Relaxed structures: amorphous SiO2/HfO2 with an oxide layer of 75% Ra and 25% Ca

Each slab has the added oxide between SiO2 below and HfO2 above. Learned potentials melted, quenched and relaxed it. DFT then relaxed only its middle, for up to 12 steps.

A slab (Ca2Hf24O104Ra6Si24), relaxed in r2SCAN:
160
Lattice="10.5 0 0 0 10.5 0 0 0 30" pbc="T T F"
O 4.412 6.795 5.402
O 7.144 5.593 5.503
O 6.762 8.245 5.541
O 9.366 8.758 5.55
O 7.743 0.365 5.736
O 1.712 7.989 5.732
O 1.966 5.513 5.938
Si 6.051 6.814 5.917
O 9.973 4.476 5.984
Si 2.872 6.86 6.122
Si 7.913 9.271 6.13
O 7.751 3.126 6.281
Si 8.308 4.665 6.307
O 5.55 1.588 6.412
Si 0.274 8.526 6.37
Si 7.18 1.645 6.611
Si 0.908 4.649 6.844
O 0.64 10.018 6.861
O 3.124 0.401 6.962
O 1.903 3.441 7.367
Si 4.538 0.977 7.529
O 5.881 6.712 7.529
O 10.245 7.582 7.57
O 8.402 5.485 7.704
O 3.268 7.054 7.7
Si 1.796 0.036 7.832
O 7.734 9.245 7.779
O 4.245 4.676 7.904
O 7.498 1.3 8.189
O 0.429 5.288 8.276
Si 4.544 6.226 8.287
Si 3.195 3.532 8.379
Si 9.655 6.299 8.355
O 5.365 10.351 8.38
O 4.045 2.17 8.487
O 1.057 1.199 8.727
Si 6.973 10.341 8.738
O 2.264 9.379 8.878
O 10.275 3.107 9.794
O 2.407 3.528 9.765
O 9.268 6.797 9.795
O 4.241 7.002 9.765
Si 1.198 2.411 9.934
Si 2.904 8.233 9.944
O 7.763 3.139 10.023
O 5.128 3.834 10.301
O 6.912 10.033 10.291
O 1.8 7.307 10.737
Si 9.093 2.641 10.781
O 9.257 1.04 11.024
Si 6.492 3.399 10.994
O 3.493 9.29 11.048
Si 8.978 7.425 11.236
Ca 4.184 1.706 11.298
O 7.383 7.733 11.337
O 9.751 8.858 11.42
O 1.548 2.236 11.558
Si 6.847 9.209 11.7
O 6.261 2.098 11.903
O 6.903 4.754 11.911
Ca 4.532 5.274 11.866
Si 9.39 10.315 12.141
O 9.174 3.515 12.165
O 1.954 5.054 12.199
O 9.21 6.203 12.259
Si 1.884 6.712 12.323
O 5.496 9.024 12.509
Si 3.882 8.847 12.613
O 3.687 3.295 12.696
Si 2.092 3.44 12.709
Si 8.372 4.881 12.703
O 3.512 7.199 12.661
O 7.844 10.017 12.668
O 10.18 0.305 13.391
O 1.003 7.264 13.476
O 3.271 9.728 13.738
O 1.455 3.129 14.145
O 8.132 4.774 14.242
Ra 7.793 1.953 14.253
Ra 0.965 9.436 15.133
Hf 2.038 2.751 16.088
O 3.682 3.659 16.284
O 7.153 0.634 16.366
Ra 9.089 5.601 16.511
Ra 2.973 6.312 16.607
O 8.373 3.116 16.698
O 2.265 0.892 16.752
O 10.227 0.531 17.032
O 0.838 3.966 17.101
O 0.542 7.449 17.239
O 5.042 7.941 17.242
Ra 4.878 10.468 17.329
Hf 8.479 1.408 17.532
Ra 5.676 3.701 18.201
Hf 0.985 0.541 18.58
O 7.195 5.931 18.74
O 4.384 5.847 18.798
O 2.175 2.301 18.928
Hf 5.796 7.432 18.949
O 2.185 9.303 18.871
O 7.041 9.127 18.963
O 7.325 1.907 19.105
O 1.679 5.741 19.129
Hf 0.73 3.844 19.151
Hf 0.643 7.793 19.152
O 10.071 1.951 19.303
O 10.078 9.588 19.364
O 9.412 4.339 19.797
O 9.444 7.228 20.086
O 4.185 0.539 20.194
O 4.288 7.765 20.345
Hf 3.258 5.814 20.427
Hf 8.342 9.109 20.404
O 4.073 3.923 20.494
Hf 8.122 5.729 20.515
Hf 8.46 2.351 20.613
Hf 3.13 2.207 20.721
Hf 3.127 9.382 20.691
O 1.683 0.5 20.938
O 1.79 7.59 20.934
O 1.566 3.83 20.979
O 7.136 3.95 20.975
O 6.978 7.449 20.955
O 8.035 0.456 21.121
O 5.049 2.235 22.546
O 10.303 2.234 22.522
O 5.048 5.734 22.545
O 10.302 5.732 22.522
O 5.048 9.234 22.546
O 10.302 9.233 22.522
O 2.331 2.227 22.731
O 7.576 2.236 22.729
O 2.33 5.729 22.728
O 7.575 5.734 22.73
O 2.331 9.229 22.731
O 7.573 9.235 22.732
Hf 1.217 0.478 23.01
Hf 6.461 0.485 23.027
Hf 1.216 3.978 23.007
Hf 6.461 3.984 23.028
Hf 1.216 7.479 23.007
Hf 6.461 7.483 23.027
Hf 3.796 2.228 24.129
Hf 9.053 2.233 24.11
Hf 3.795 5.728 24.127
Hf 9.053 5.732 24.109
Hf 3.796 9.228 24.129
Hf 9.052 9.233 24.109
O 2.648 0.478 24.55
O 5.091 0.482 24.501
O 7.905 0.486 24.544
O 10.344 0.483 24.477
O 2.648 3.978 24.545
O 5.092 3.982 24.503
O 7.907 3.985 24.546
O 10.347 3.98 24.478
O 2.648 7.478 24.545
O 5.092 7.48 24.502
O 7.906 7.483 24.544
O 10.345 7.484 24.476

A slab (Ca2Hf24O104Ra6Si24), relaxed in r2SCAN:
160
Lattice="10.5 0 0 0 10.5 0 0 0 29" pbc="T T F"
O 4.008 6.889 5.035
O 0.987 2.714 5.173
O 1.86 5.415 5.161
O 1.375 8.033 5.219
O 0.278 0.039 5.366
O 5.607 4.732 5.405
O 6.736 7.254 5.42
Si 2.464 6.873 5.632
O 9.162 8.438 5.573
Si 5.41 6.345 5.729
O 5.872 1.86 5.756
Si 0.933 4.253 5.795
O 9.908 4.815 5.9
Si 0.179 8.973 5.872
Si 1.073 1.298 6.025
O 6.916 9.828 6.019
O 2.594 0.757 6.246
Si 6.163 3.413 6.223
O 7.766 3.491 6.241
Si 7.649 8.38 6.211
Si 6.219 0.589 6.753
Si 8.824 4.387 7.041
O 1.383 4.031 7.324
O 5.21 6.527 7.328
O 2.664 7.051 7.252
O 4.829 0.07 7.449
O 0.377 8.959 7.471
O 0.527 1.597 7.555
Si 3.307 0.58 7.701
O 5.564 3.476 7.723
O 8.032 5.595 7.721
O 7.77 8.082 7.821
O 7.292 1.156 7.865
Si 3.836 6.4 8.179
O 3.392 2.081 8.323
Si 0.557 3.048 8.303
O 9.531 3.603 8.281
O 3.46 4.846 8.302
Si 4.21 3.451 8.587
O 2.446 10.055 8.663
Si 7.719 6.732 8.811
Si 0.956 9.383 8.886
Si 7.175 1.171 9.485
O 3.85 7.271 9.522
O 0.209 0.084 9.633
O 6.491 6.125 9.686
O 0.952 2.596 9.81
O 8.93 7.062 9.832
O 0.905 8.098 9.884
O 4.905 3.721 10.052
O 6.148 0.255 10.184
O 8.201 2.106 10.227
Ca 4.085 9.654 10.393
Si 1.042 1.138 10.595
Si 5.816 4.982 10.738
Si 10.069 7.68 10.776
O 2.539 0.825 11.01
O 9.703 4.229 11.068
O 7.102 4.192 11.309
Si 8.419 3.318 11.378
O 1.83 4.765 11.523
O 9.528 9.019 11.507
Ca 3.115 6.596 11.59
O 5.004 5.659 11.892
O 0.018 6.619 11.896
O 0.126 0.972 11.986
Si 0.33 4.974 12.023
O 3.753 8.835 12.373
Si 10.266 9.98 12.621
O 8.582 2.651 12.813
O 1.176 9.275 13.007
Ra 2.293 2.758 13.36
O 0.193 4.536 13.55
Si 2.702 9.081 13.586
Ra 6.264 9.518 13.942
O 9.249 9.947 13.851
O 6.533 1.686 14.111
Si 7.952 2.405 14.277
O 2.668 7.654 14.386
O 3.159 10.361 14.489
O 9.072 1.623 15.207
Ra 0.144 6.536 15.239
O 7.844 3.685 15.336
O 2.866 5.067 15.484
O 5.667 7.024 15.529
Ra 5.241 3.162 15.95
Hf 9.27 10.133 15.902
O 2.473 2.233 16.009
Hf 3.77 6.957 16.032
O 8.636 8.111 16.04
O 0.77 9.903 16.252
O 7.232 10.324 16.281
Hf 2.604 0.206 16.482
O 3.41 8.777 16.85
Hf 7.168 6.845 16.94
Hf 8.743 2.754 16.999
Hf 2.147 4.079 17.07
O 0.186 3.321 17.309
O 4.476 0.855 17.459
O 9.52 0.926 17.607
O 6.219 5.156 17.695
O 1.06 5.655 17.695
O 6.924 2.062 17.817
O 8.793 5.845 17.768
O 3.639 6.026 17.807
O 6.543 8.307 18.04
Hf 6.21 10.309 17.99
O 3.505 3.495 18.452
O 2.145 0.971 18.561
Hf 10.18 5.06 19.019
Hf 0.288 1.617 19.073
O 8.84 3.171 19.101
Hf 4.891 5.117 19.119
Ra 9.143 8.606 19.086
O 7.565 0.179 19.446
Hf 3.884 1.655 19.374
Ra 2.671 8.06 19.423
O 5.048 0.115 19.849
Hf 7.374 2.059 19.825
O 5.532 3.126 19.952
O 0.648 3.396 19.964
O 0.155 6.715 19.986
O 5.136 6.774 20.025
O 0.154 10.449 20.028
O 3.937 1.61 21.625
O 9.188 1.614 21.614
O 3.937 5.11 21.625
O 9.191 5.116 21.611
O 3.933 8.617 21.626
O 9.187 8.624 21.611
O 1.219 1.615 21.817
O 6.465 1.612 21.819
O 1.22 5.112 21.813
O 6.465 5.115 21.812
O 1.216 8.616 21.818
O 6.463 8.615 21.813
Hf 0.105 3.363 22.096
Hf 5.352 3.363 22.106
Hf 0.106 6.864 22.095
Hf 5.351 6.864 22.106
Hf 0.103 10.366 22.099
Hf 5.349 10.364 22.109
Hf 2.689 1.611 23.211
Hf 7.943 1.613 23.202
Hf 2.688 5.109 23.209
Hf 7.941 5.115 23.196
Hf 2.687 8.613 23.212
Hf 7.94 8.615 23.198
O 1.541 3.364 23.633
O 3.985 3.359 23.582
O 6.796 3.367 23.627
O 9.236 3.365 23.567
O 1.543 6.861 23.627
O 3.986 6.862 23.582
O 6.797 6.866 23.625
O 9.238 6.867 23.564
O 1.541 10.365 23.633
O 3.985 10.363 23.587
O 6.795 10.362 23.631
O 9.236 10.366 23.574

A slab (Ca2Hf24O104Ra6Si24), relaxed in r2SCAN:
160
Lattice="10.5 0 0 0 10.5 0 0 0 30" pbc="T T F"
O 7.545 0.778 5.336
O 10.329 0.141 5.453
O 1.851 8.677 5.564
O 4.796 1.503 5.68
O 2.276 0.732 5.83
O 6.737 3.185 5.848
O 2.401 5.958 5.782
Si 8.825 0.057 6.065
Si 6.364 1.635 6.093
O 4.416 7.71 6.066
O 8.548 8.969 6.06
Si 2.773 7.508 6.218
Si 1.202 10.078 6.158
O 2.776 3.269 6.34
O 6.147 5.694 6.26
Si 3.366 1.736 6.447
O 0.393 4.509 6.796
Si 2.027 4.667 6.75
Si 6.69 4.343 6.961
O 9.346 6.672 7.001
Si 5.548 6.995 7.022
Si 8.456 7.984 7.326
O 8.212 4.478 7.504
O 6.854 7.806 7.534
O 8.913 0.657 7.597
Si 9.656 5.201 7.612
O 6.475 1.238 7.676
O 0.888 9.844 7.748
O 2.497 7.604 7.817
O 3.584 1.217 7.963
O 5.593 3.934 8.103
O 2.55 5.073 8.238
O 4.798 6.534 8.382
O 9.142 8.653 8.63
Si 7.773 1.135 8.659
Si 3.217 6.475 8.728
Si 0.05 9.358 9.05
O 10.115 5.268 9.159
O 8.432 2.365 9.465
O 7.196 5.887 9.54
Si 3.62 0.934 9.556
Si 6.012 4.715 9.597
O 7.413 0.012 9.763
O 4.881 0.023 9.941
O 0.785 8.254 10.004
O 2.381 0.052 10.147
O 10.33 0.096 10.095
O 3.497 2.381 10.294
O 2.775 6.63 10.251
O 1.355 3.976 10.445
O 6.541 3.556 10.606
Si 10.489 4.783 10.613
O 6.195 8.263 10.559
Si 6.2 9.893 10.639
O 5.181 5.643 10.718
Si 8.031 2.973 10.919
Si 6.546 6.708 10.866
Si 1.491 7.227 11.025
Si 1.086 0.335 11.101
Si 2.354 3.023 11.277
O 9.222 4.035 11.319
O 0.337 6.117 11.49
O 1.273 1.834 11.671
O 7.787 2.013 12.146
O 6.301 10.346 12.179
O 7.268 6.425 12.251
O 2.109 7.787 12.388
O 0.974 10.043 12.495
O 2.955 3.567 12.612
Si 6.858 1.06 13.154
Ra 5.255 4.542 13.307
Si 1.276 8.719 13.457
Ca 9.189 6.228 13.586
O 5.631 1.85 13.83
O 10.4 8.007 13.865
O 7.962 0.513 14.181
Ra 2.444 1.383 14.256
O 2.184 9.203 14.68
O 8.231 3.397 15.169
O 0.364 4.927 15.322
O 3.753 4.819 15.587
Hf 8.759 1.562 15.684
O 0.083 0.683 15.867
O 8.257 6.417 16.064
Hf 9.201 4.657 16.545
Hf 2.046 4.856 16.464
Ra 10.293 8.421 16.508
O 2.281 2.587 16.685
Ra 5.453 2.925 16.776
Ra 3.739 8.564 16.828
O 7.333 0.917 16.889
O 1.939 6.787 17.104
O 6.425 8.373 17.113
O 9.759 2.71 17.262
Hf 0.913 1.528 17.593
O 7.566 4.601 17.837
Hf 7.12 6.575 17.929
O 10.28 5.62 17.99
Hf 7.019 9.941 18.165
O 1.752 10.227 18.189
O 5.137 0.176 18.444
O 2.369 4.622 18.55
O 9.016 10.072 18.525
O 5.377 5.989 18.722
Hf 1.277 6.341 19.133
O 6.214 2.673 19.415
O 7.613 7.907 19.394
O 0.997 2.245 19.492
O 2.806 7.84 19.595
O 0.191 8.025 19.682
Ra 8.869 3.122 19.867
Hf 5.389 4.391 20.132
Hf 1.855 9.531 20.063
Hf 5.221 1.084 20.198
Hf 9.112 9.077 20.23
O 3.911 2.68 20.331
Hf 2.127 3.62 20.288
O 7.032 0.015 20.505
Ca 4.865 7.533 20.498
O 0.607 5.087 20.632
O 3.593 10.407 20.744
O 7.018 5.184 20.801
O 3.681 5.31 20.808
O 0.114 10.373 20.794
O 1.898 3.866 22.389
O 5.399 3.865 22.386
O 8.902 3.867 22.384
O 1.891 9.117 22.381
O 5.4 9.116 22.381
O 8.91 9.117 22.381
O 1.898 1.144 22.576
O 5.4 1.141 22.577
O 8.901 1.144 22.573
O 1.897 6.392 22.577
O 5.398 6.39 22.578
O 8.899 6.393 22.573
Hf 0.149 0.025 22.866
Hf 3.647 0.03 22.864
Hf 7.152 0.028 22.863
Hf 0.147 5.275 22.869
Hf 3.646 5.276 22.871
Hf 7.149 5.277 22.868
Hf 1.898 2.61 23.971
Hf 5.4 2.612 23.968
Hf 8.901 2.611 23.966
Hf 1.896 7.864 23.965
Hf 5.399 7.863 23.965
Hf 8.901 7.863 23.964
O 0.145 3.903 24.342
O 3.649 3.906 24.344
O 7.151 3.905 24.339
O 0.15 9.155 24.344
O 3.645 9.156 24.332
O 7.152 9.156 24.333
O 0.149 1.46 24.394
O 3.649 1.464 24.392
O 7.15 1.464 24.391
O 0.146 6.711 24.393
O 3.647 6.717 24.393
O 7.149 6.715 24.391

A slab (Ca2Hf24O104Ra6Si24), relaxed in r2SCAN:
160
Lattice="10.5 0 0 0 10.5 0 0 0 30" pbc="T T F"
O 6.318 6.711 5.437
O 3.939 5.173 5.46
O 8.316 8.392 5.616
O 1.421 1.264 5.691
O 9.181 1.003 5.757
O 1.202 4.577 5.756
O 3.978 0.631 5.892
O 5.67 9.144 5.924
O 0.269 9.429 5.892
O 8.992 4.563 5.954
O 10.44 6.802 5.963
O 6.534 1.057 6.116
Si 5.37 5.598 6.129
Si 6.825 8.054 6.199
Si 0.126 0.5 6.275
O 6.305 4.277 6.285
Si 2.709 4.539 6.348
Si 9.786 8.22 6.322
Si 10.389 5.257 6.436
Si 5.329 0.082 6.566
Si 2.78 1.459 6.56
O 3.137 3.019 6.645
Si 7.97 1.132 6.839
Si 7.769 4.099 6.944
O 8.038 2.604 7.474
O 4.993 6.322 7.53
O 2.613 5.385 7.732
O 7.034 8.044 7.827
O 0.086 0.824 7.887
O 9.595 8.329 7.938
O 8.042 10.459 7.951
O 2.591 0.856 8.061
O 10.423 5.112 8.071
O 5.168 0.045 8.189
O 7.86 4.992 8.293
Si 8.206 8.943 8.516
Si 3.793 6.082 8.573
Si 1.27 0.757 8.988
Si 9.235 4.966 9.163
O 3.11 7.27 9.361
O 4.549 5.089 9.687
O 1.162 9.84 9.748
Si 4.929 0.073 9.781
O 0.886 1.887 10.052
O 9.573 3.73 10.072
O 8.199 9.034 10.138
O 6.388 3.212 10.173
O 9.139 6.22 10.194
O 4.42 9.14 10.309
O 6.332 0.581 10.394
O 3.818 1.072 10.497
O 8.661 1.552 10.771
Si 5.588 4.512 10.808
Si 3.507 7.879 10.821
Si 7.062 1.924 10.937
Si 10.059 2.424 10.861
O 6.824 5.547 11.282
Si 1.112 9.472 11.3
O 1.993 8.151 11.491
Si 8.388 6.022 11.629
Si 8.44 9.041 11.741
O 4.239 6.997 11.875
O 10.096 9.413 11.98
Si 3.545 0.778 12.079
O 2.022 0.085 12.156
O 4.818 4.199 12.21
O 0.063 2.629 12.342
O 8.13 7.535 12.264
O 6.803 2.238 12.492
O 9.16 5.202 12.721
O 7.443 9.902 12.737
O 4.689 10.278 12.683
O 3.577 2.057 13.028
Ca 5.76 6.449 13.229
Ra 1.973 4.184 13.342
Si 6.024 10.148 13.639
Hf 5.336 2.85 13.838
Ra 8.777 3.15 14.161
Ca 1.317 10.319 14.305
O 6.409 4.549 14.36
O 5.731 8.806 14.543
O 6.113 0.962 14.588
O 1.489 1.902 14.883
O 4.114 6.169 15.12
O 2.612 8.967 15.562
O 4.649 3.25 15.712
Hf 4.404 7.899 15.901
Hf 5.636 4.984 16.226
O 10.339 3.484 16.345
O 0.218 10.412 16.285
O 6.121 6.973 16.572
Hf 0.884 1.745 16.674
O 7.407 4.149 16.893
Ra 8.129 8.7 17.066
Hf 1.793 9.34 17.421
O 2.371 0.785 17.657
Hf 9.092 3.763 17.84
O 3.504 8.138 17.786
O 0.116 8.402 18.094
O 4.905 4.846 18.247
O 9.953 1.893 18.435
Ra 5.555 2.154 18.358
O 9.912 5.282 18.717
O 5.778 8.636 18.938
O 7.842 3.208 19.438
O 2.185 3.993 19.439
O 1.996 9.302 19.613
O 7.401 0.588 19.681
O 8.397 8.46 19.747
Hf 3.803 8.308 19.795
Hf 3.866 5.019 19.898
O 2.359 6.539 20.031
Ra 7.411 5.791 20.124
Hf 10.488 8.616 20.065
Hf 8.996 1.753 20.186
Hf 0.755 5.158 20.215
Ra 2.345 1.457 20.281
Hf 6.726 9.412 20.398
O 4.831 6.775 20.743
O 4.627 3.419 20.76
O 10.197 3.376 20.836
O 4.68 10.05 20.754
O 10.059 10.491 20.762
O 10.15 6.81 20.861
O 0.969 1.606 22.44
O 6.22 1.606 22.442
O 0.97 5.115 22.438
O 6.22 5.111 22.442
O 0.971 8.613 22.439
O 6.22 8.612 22.442
O 3.692 1.616 22.635
O 8.942 1.617 22.635
O 3.693 5.115 22.636
O 8.941 5.115 22.634
O 3.692 8.614 22.635
O 8.944 8.614 22.635
Hf 4.807 3.366 22.928
Hf 10.055 3.367 22.924
Hf 4.807 6.866 22.925
Hf 10.058 6.865 22.923
Hf 4.808 10.365 22.925
Hf 10.058 10.365 22.923
Hf 2.222 1.612 24.024
Hf 7.472 1.613 24.026
Hf 2.221 5.114 24.024
Hf 7.472 5.114 24.026
Hf 2.222 8.614 24.024
Hf 7.474 8.613 24.025
O 0.929 3.366 24.394
O 6.179 3.364 24.399
O 0.928 6.867 24.396
O 3.369 6.864 24.449
O 6.179 6.868 24.398
O 8.621 6.863 24.45
O 0.928 10.365 24.396
O 3.369 10.364 24.448
O 6.18 10.366 24.398
O 8.62 10.364 24.448
O 3.369 3.364 24.452
O 8.62 3.366 24.451

A slab (Ca2Hf24O104Ra6Si24), relaxed in r2SCAN:
160
Lattice="10.5 0 0 0 10.5 0 0 0 30" pbc="T T F"
O 1.486 5.811 5.346
O 1.448 0.438 5.64
O 2.027 2.975 5.602
O 0.643 8.482 5.702
O 9.312 0.175 6.02
O 3.98 1.221 6.017
O 10.128 4.132 6.099
Si 1.259 4.335 6.059
O 6.756 0.891 6.183
Si 2.407 1.551 6.335
Si 1.515 7.2 6.255
O 5.111 9.277 6.263
Si 0.287 9.986 6.262
O 3.102 7.544 6.469
Si 5.26 0.381 6.588
Si 8.188 0.898 6.995
Si 4.492 8.036 7.147
O 8.543 2.497 7.321
O 7.865 5.227 7.275
O 5.612 6.841 7.342
Si 9.067 4.085 7.354
O 1.867 4.511 7.562
O 0.76 6.857 7.661
O 0.387 9.993 7.885
O 2.063 1.444 7.966
Si 6.961 6.324 8.141
O 5.217 0.581 8.188
O 8.077 10.421 8.34
Si 0.943 5.465 8.482
O 10.018 4.666 8.605
O 7.754 7.709 8.574
O 4.125 8.691 8.603
Si 0.948 0.635 8.886
Si 7.748 9.166 9.268
Si 4.861 9.972 9.297
O 6.3 5.709 9.5
O 10.325 1.56 9.623
O 1.769 5.695 9.835
O 6.27 9.408 9.854
O 1.716 10.459 10.142
O 8.7 9.176 10.588
O 4.148 10.228 10.678
O 5.181 3.762 10.825
O 7.936 4.279 10.78
Si 6.416 4.818 10.849
O 8.073 1.546 11.059
Si 9.717 1.658 11.18
O 3.132 1.994 11.232
Si 2.793 0.394 11.279
O 10.203 5.692 11.271
Si 1.295 5.964 11.374
Si 4.479 2.685 11.83
O 10.009 3.159 11.816
Si 9.202 4.539 11.762
O 1.619 7.446 11.825
O 6.842 7.769 11.902
Si 7.982 8.915 12.026
O 5.594 1.542 12.101
O 10.272 0.609 12.214
Ra 4.172 7.602 12.163
O 2.14 4.94 12.316
O 6.306 5.566 12.296
Si 7.188 1.332 12.408
O 2.608 10.216 12.712
Ca 0.492 9.126 12.75
O 7.377 10.214 12.784
O 8.907 7.913 12.937
Si 7.593 6.63 12.966
O 8.606 5.266 13.128
O 4.043 3.345 13.246
O 7.584 2.201 13.671
Si 2.887 4.518 13.737
O 3.815 5.734 14.239
O 7.015 6.91 14.47
O 1.899 3.728 14.715
O 0.332 9.636 14.925
Ra 6.205 4.086 14.994
Ra 2.204 0.977 15.095
Ra 8.474 0.432 15.556
O 9.336 7.271 15.866
Ra 10.186 4.629 15.965
Si 7.731 7.351 15.952
O 1.626 6.551 16.213
Ra 4.358 7.616 16.341
Hf 0.677 8.213 16.345
O 7.13 8.787 16.366
O 7.449 2.612 16.736
O 2.34 9.398 16.738
O 7.164 6.068 16.802
O 0.586 8.155 18.337
O 0.598 3.936 18.373
O 6.092 0.593 18.499
O 8.62 0.581 18.502
O 0.816 0.845 18.485
O 3.313 4.031 18.532
O 3.325 0.851 18.618
Ca 1.971 5.946 18.588
O 5.987 7.79 18.627
Hf 7.395 2.276 18.662
O 8.315 4.297 18.699
O 3.289 7.848 18.672
O 8.539 7.778 18.685
Hf 7.375 6.122 18.902
Hf 2.09 9.612 18.857
Hf 1.951 2.494 19.042
Hf 7.21 9.437 18.98
O 5.744 2.701 19.825
O 5.734 5.732 19.931
Hf 9.942 0.732 20.12
Hf 4.718 0.771 20.078
Hf 9.862 4.243 20.09
O 0.402 6.008 20.121
Hf 9.97 7.796 20.14
Hf 4.425 4.243 20.18
Hf 4.593 7.718 20.156
O 0.617 9.543 20.379
O 5.814 9.506 20.441
O 8.541 2.404 20.484
O 0.569 2.512 20.494
O 3.315 6.001 20.629
O 8.47 6.052 20.632
O 8.536 9.533 20.589
O 3.325 9.556 20.559
O 3.28 2.464 20.651
O 4.44 0.75 22.266
O 9.687 0.76 22.254
O 4.444 4.253 22.264
O 9.688 4.257 22.258
O 4.444 7.745 22.269
O 9.691 7.754 22.259
O 1.913 0.746 22.45
O 7.159 0.76 22.458
O 1.913 4.245 22.452
O 7.161 4.262 22.463
O 1.917 7.744 22.457
O 7.162 7.757 22.461
Hf 3.03 2.497 22.744
Hf 8.275 2.51 22.743
Hf 3.031 5.993 22.747
Hf 8.277 6.009 22.747
Hf 3.03 9.496 22.748
Hf 8.274 9.509 22.741
Hf 0.44 0.748 23.838
Hf 0.441 4.246 23.841
Hf 0.442 7.746 23.843
Hf 5.691 0.755 23.852
Hf 5.691 4.255 23.854
Hf 5.693 7.753 23.856
O 4.397 2.505 24.221
O 9.647 2.505 24.214
O 4.394 5.997 24.229
O 9.645 6.004 24.22
O 4.394 9.502 24.227
O 9.644 9.509 24.212
O 1.589 2.494 24.265
O 6.84 2.507 24.274
O 1.586 5.993 24.266
O 6.839 6.009 24.28
O 1.585 9.495 24.266
O 6.837 9.507 24.271

A slab (Ca2Hf24O104Ra6Si24), relaxed in r2SCAN:
160
Lattice="10.5 0 0 0 10.5 0 0 0 30" pbc="T T F"
O 3.78 10.468 5.319
O 1.109 0.936 5.398
O 9.047 0.356 5.609
O 6.567 9.819 5.578
O 8.426 7.992 5.737
Si 2.573 0.771 6.079
Si 8.095 9.594 6.11
Si 10.237 1.318 6.233
O 10.096 2.97 6.243
O 6.473 6.124 6.235
Si 5.128 10.182 6.244
O 3.135 2.263 6.418
O 8.878 5.301 6.482
Si 7.968 6.648 6.592
O 5.051 3.951 6.763
O 5.435 1.147 6.925
O 4.681 8.892 7.129
Si 4.541 2.48 7.214
Si 9.962 4.317 7.206
Si 5.628 5.337 7.386
O 0.673 5.413 7.485
O 2.347 10.496 7.515
O 8.275 9.634 7.723
O 10.433 0.871 7.788
O 2.32 7.533 7.904
O 4.578 6.407 7.994
Si 3.906 7.888 8.142
O 7.896 7.128 8.161
Si 0.96 6.769 8.379
O 10.276 7.886 8.367
Si 1.273 0.52 8.619
O 6.603 4.826 8.584
O 9.624 3.639 8.652
Si 8.754 8.41 8.675
O 4.354 2.448 8.82
O 1.752 1.973 9.145
O 3.851 8.7 9.552
O 1.398 9.917 9.785
Ca 6.22 1.129 9.94
Si 3.145 2.277 9.949
O 1.284 6.044 9.865
Si 6.98 5.63 10.012
Si 9.181 3.92 10.204
O 8.584 5.449 10.241
O 8.647 8.693 10.231
O 6.562 7.166 10.328
O 3.517 0.769 10.519
Si 2.914 9.717 10.51
O 2.73 3.727 10.601
O 6.244 9.703 10.74
O 7.958 3.007 10.804
Si 1.476 4.768 10.939
Si 7.207 8.524 11.04
O 0.062 3.944 11.054
O 6.17 4.893 11.189
O 5.385 2.43 11.344
Si 6.526 3.401 11.845
O 2.721 9.016 11.886
Ra 4.326 6.91 12.219
O 9.696 0.335 12.38
O 1.814 5.44 12.35
Ra 0.18 8.479 12.457
O 7.615 8.241 12.595
O 6.838 3.554 13.367
O 5.314 8.872 13.62
O 7.353 0.185 13.727
Si 9.018 0.509 13.794
Si 6.848 9.136 13.832
Si 1.736 5.677 14.082
Ra 9.055 4.465 14.322
O 0.388 6.561 14.298
O 3.092 6.467 14.375
O 9.197 1.866 14.609
O 9.531 9.645 14.704
O 1.451 4.328 14.902
O 7.285 8.647 15.343
Ra 4.077 8.72 15.887
Si 8.731 9.13 16.081
Ra 6.571 1.873 16.162
Ra 0.864 2.038 16.257
O 1.494 9.994 16.343
Ca 0.455 5.998 16.698
O 8.579 0.014 16.936
O 9.346 4.087 16.893
O 9.278 7.821 16.874
O 4.396 0.554 17.013
O 1.946 7.556 17.33
Si 1.396 9.053 17.593
O 7.712 2.177 18.619
O 0.105 9.26 18.637
O 2.468 2.32 18.671
O 7.704 5.712 18.713
O 5.056 8.752 18.678
O 2.573 9.419 18.748
Hf 3.782 0.702 18.845
O 10.244 2.092 18.768
O 5.03 2.459 18.799
O 2.403 5.535 18.811
O 4.88 5.661 18.825
O 10.232 5.775 18.804
Hf 8.931 3.965 18.851
O 7.863 9.138 18.949
Hf 8.84 0.469 19.018
Hf 8.834 7.373 19.088
Hf 3.62 7.332 19.151
Hf 3.624 3.975 19.299
Hf 1.035 2.212 20.324
Hf 6.358 2.221 20.315
Hf 1.009 5.688 20.346
Hf 6.313 5.659 20.301
Hf 6.268 9.134 20.266
O 7.414 0.48 20.492
O 7.427 3.931 20.453
O 2.13 7.497 20.498
Hf 1.146 9.345 20.453
O 4.914 0.408 20.577
O 2.192 0.558 20.56
O 7.365 7.377 20.582
O 10.119 0.36 20.735
O 2.177 3.911 20.709
O 10.14 3.955 20.665
O 10.098 7.491 20.737
O 4.81 7.396 20.817
O 4.896 3.971 20.852
O 0.742 2.188 22.437
O 5.995 2.189 22.443
O 0.745 5.684 22.435
O 5.994 5.69 22.444
O 0.744 9.185 22.437
O 5.997 9.185 22.442
O 3.469 2.191 22.639
O 8.715 2.189 22.631
O 3.468 5.692 22.638
O 8.717 5.692 22.63
O 3.467 9.193 22.639
O 8.719 9.189 22.631
Hf 4.583 0.441 22.93
Hf 9.832 0.441 22.919
Hf 4.583 3.943 22.928
Hf 9.832 3.94 22.917
Hf 4.581 7.443 22.929
Hf 9.833 7.44 22.918
Hf 1.996 2.19 24.023
Hf 7.249 2.188 24.025
Hf 1.995 5.688 24.024
Hf 7.251 5.69 24.025
Hf 1.994 9.189 24.025
Hf 7.251 9.187 24.025
O 0.703 0.44 24.392
O 5.957 0.439 24.4
O 8.398 0.439 24.447
O 0.702 3.941 24.391
O 5.956 3.943 24.4
O 8.396 3.94 24.444
O 0.702 7.44 24.392
O 5.955 7.445 24.399
O 8.399 7.438 24.448
O 3.143 0.441 24.454
O 3.144 3.94 24.451
O 3.141 7.44 24.452
